Relaxed structures from a DFT study of gaseous mmp; name: 1-methoxy-2-methyl-2-propoxyl radical

They can include metastable forms and fragments. An ion may have rearranged or come apart. Learned potentials proposed many of the starting structures.

The neutral form of the molecule with SMILES COCC(C)(C)[O] (5 C, 11 H and 2 O atoms, doublet), relaxed in ωB97X-D3(BJ):
18
pbc="F F F"
C 2.337 0.759 0.07
O 1.625 -0.092 -0.805
C 0.62 -0.834 -0.173
C -0.633 0.008 0.231
C -1.698 -0.991 0.734
C -1.144 0.844 -0.945
O -0.289 0.789 1.315
H 2.815 0.186 0.886
H 3.112 1.264 -0.524
H 1.671 1.519 0.524
H 1 -1.339 0.734
H 0.289 -1.594 -0.899
H -2.569 -0.444 1.124
H -1.29 -1.621 1.538
H -2.03 -1.629 -0.099
H -1.401 0.209 -1.807
H -2.041 1.405 -0.64
H -0.374 1.56 -1.264

The cation of the molecule with SMILES COCC(C)(C)[O] (5 C, 11 H and 2 O atoms, charge +1, singlet), relaxed in ωB97X-D3(BJ):
18
pbc="F F F"
C 1.427 -1.13 -2.027
O 1.499 -0.073 -1.047
C 1.439 -0.46 0.237
C -0.84 0.277 0.766
C -2.221 -0.087 1.15
C -0.456 1.693 0.538
O -0.019 -0.681 0.664
H 2.217 -1.873 -1.837
H 0.438 -1.611 -2.007
H 1.591 -0.655 -3.002
H 1.825 0.324 0.902
H 1.865 -1.449 0.456
H -2.53 0.532 2.008
H -2.888 0.194 0.315
H -2.319 -1.155 1.375
H 0.122 1.803 -0.391
H -1.342 2.34 0.525
H 0.193 2.011 1.375

The anion of the molecule with SMILES COCC(C)(C)[O] (5 C, 11 H and 2 O atoms, charge -1, singlet), relaxed in ωB97X-D3(BJ):
18
pbc="F F F"
C 2.12 0.891 0.991
O 1.797 0.297 -0.254
C 0.742 -0.66 -0.159
C -0.682 -0.069 0.077
C -1.659 -1.276 -0.062
C -0.983 0.919 -1.087
O -0.803 0.529 1.289
H 2.623 0.155 1.656
H 2.825 1.715 0.783
H 1.205 1.251 1.493
H 0.954 -1.361 0.676
H 0.789 -1.223 -1.111
H -2.683 -0.907 0.111
H -1.435 -2.016 0.727
H -1.622 -1.781 -1.049
H -0.904 0.459 -2.093
H -2.005 1.312 -0.953
H -0.28 1.765 -1.034

The neutral form of the molecule with SMILES COCC(C)=O (4 C, 8 H and 2 O atoms, singlet), relaxed in ωB97X-D3(BJ):
14
pbc="F F F"
C 2.11 -0.658 0.125
O 0.704 -0.546 0.166
C 0.249 0.698 -0.309
C -1.271 0.796 -0.251
C -2.037 -0.378 0.304
O -1.805 1.808 -0.649
H 2.595 0.113 0.753
H 2.492 -0.558 -0.909
H 2.374 -1.653 0.51
H 0.557 0.871 -1.359
H 0.659 1.536 0.291
H -1.7 -0.592 1.33
H -1.815 -1.28 -0.287
H -3.112 -0.158 0.287

The cation of the molecule with SMILES COCC(C)=O (4 C, 8 H and 2 O atoms, charge +1, doublet), relaxed in ωB97X-D3(BJ):
14
pbc="F F F"
C 2.282 -0.42 -0.135
O 1.212 -0.016 -0.999
C 0.209 0.676 -0.469
C -0.848 -0.365 0.393
C -2.284 0.055 0.268
O -0.357 -1.253 0.982
H 3.091 -0.775 -0.784
H 2.606 0.421 0.496
H 1.909 -1.251 0.495
H -0.429 1.107 -1.254
H 0.474 1.376 0.347
H -2.365 1.148 0.357
H -2.626 -0.244 -0.737
H -2.874 -0.458 1.041

The anion of the molecule with SMILES COCC(C)=O (4 C, 8 H and 2 O atoms, charge -1, doublet), relaxed in ωB97X-D3(BJ):
14
pbc="F F F"
C -1.781 0.559 0.559
O -1.412 -0.253 -0.528
C -0.235 -1.103 -0.198
C 0.984 -0.4 0.289
C 1.75 0.436 -0.721
O 1.137 -0.141 1.558
H -2.637 1.181 0.24
H -2.089 -0.045 1.438
H -0.952 1.208 0.893
H -0.073 -1.635 -1.154
H -0.573 -1.821 0.577
H 1.689 0.022 -1.746
H 1.376 1.486 -0.775
H 2.816 0.504 -0.433
